Relaxed crystal structures

RbZn4As2P (P4/mmm), relaxed in r2SCAN:
{"group": "P4/mmm", "cell": {"a": 4.107, "c": 10.292}, "sites": [["Rb", "1a", 0, 0, 0], ["Zn", "4i", 0, 0.5, 0.3486], ["As", "2h", 0.5, 0.5, 0.2139], ["P", "1b", 0, 0, 0.5]]}

AsP (R3m), relaxed in r2SCAN:
{"group": "R3m", "cell": {"a": 3.44, "c": 15.478}, "sites": [["As", "3a", 0, 0, 0.2237], ["P", "3a", 0, 0, 0.8065]]}

Rb2P3 (Fddd), relaxed in r2SCAN:
{"group": "Fddd", "origin": 1, "cell": {"a": 8.615, "b": 15.449, "c": 19.403}, "sites": [["Rb", "16g", 0, 0, 0.1396], ["Rb", "16g", 0, 0, 0.6256], ["P", "16f", 0, 0.1391, 0], ["P", "32h", 0.2173, 0.0698, -0.0021]]}

RbP (P212121), relaxed in r2SCAN:
{"group": "P2_12_12_1", "cell": {"a": 6.811, "b": 6.157, "c": 11.946}, "sites": [["Rb", "4a", 0.3965, 0.9175, 0.0312], ["Rb", "4a", 0.1281, 0.6507, 0.3353], ["P", "4a", 0.3405, 0.1574, 0.2777], ["P", "4a", 0.439, 0.4178, 0.1549]]}

RbAs (P21/c), relaxed in r2SCAN:
{"group": "P2_1/c", "cell": {"a": 6.98, "b": 6.58, "c": 13.078, "beta": 113.24}, "sites": [["Rb", "4e", 0.2032, 0.4009, 0.3346], ["Rb", "4e", 0.249, 0.669, 0.0281], ["As", "4e", 0.3444, 0.9038, 0.2796], ["As", "4e", 0.3534, 0.169, 0.1428]]}

RbAs (P3121), relaxed in r2SCAN:
{"group": "P3_121", "cell": {"a": 6.724, "c": 5.648}, "sites": [["As", "3a", 0.141, 0, "1/3"], ["Rb", "3b", 0.4178, 0, "5/6"]]}

AsP (P3m1), relaxed in r2SCANh:
{"group": "P3m1", "cell": {"a": 3.431, "c": 4.955}, "sites": [["As", "1b", "1/3", "2/3", 0.139], ["P", "1c", "2/3", "1/3", 0.8782]]}

RbZnP (P63/mmc), relaxed in r2SCANh:
{"group": "P6_3/mmc", "cell": {"a": 4.082, "c": 10.858}, "sites": [["Rb", "2a", 0, 0, 0], ["Zn", "2d", "1/3", "2/3", 0.75], ["P", "2c", "1/3", "2/3", 0.25]]}

ZnAs (Pbca), relaxed in r2SCANh:
{"group": "Pbca", "cell": {"a": 5.665, "b": 7.242, "c": 7.559}, "sites": [["Zn", "8c", 0.5358, 0.6157, 0.6337], ["As", "8c", 0.1367, 0.0733, 0.1006]]}

ZnAsP (Pna21), relaxed in r2SCAN:
{"group": "Pna2_1", "cell": {"a": 9.388, "b": 5.267, "c": 5.187}, "sites": [["Zn", "4a", 0.1564, 0.1072, 0.26], ["P", "4a", 0.1362, 0.427, 0.5855], ["As", "4a", 0.9967, 0.2494, 0.9128]]}
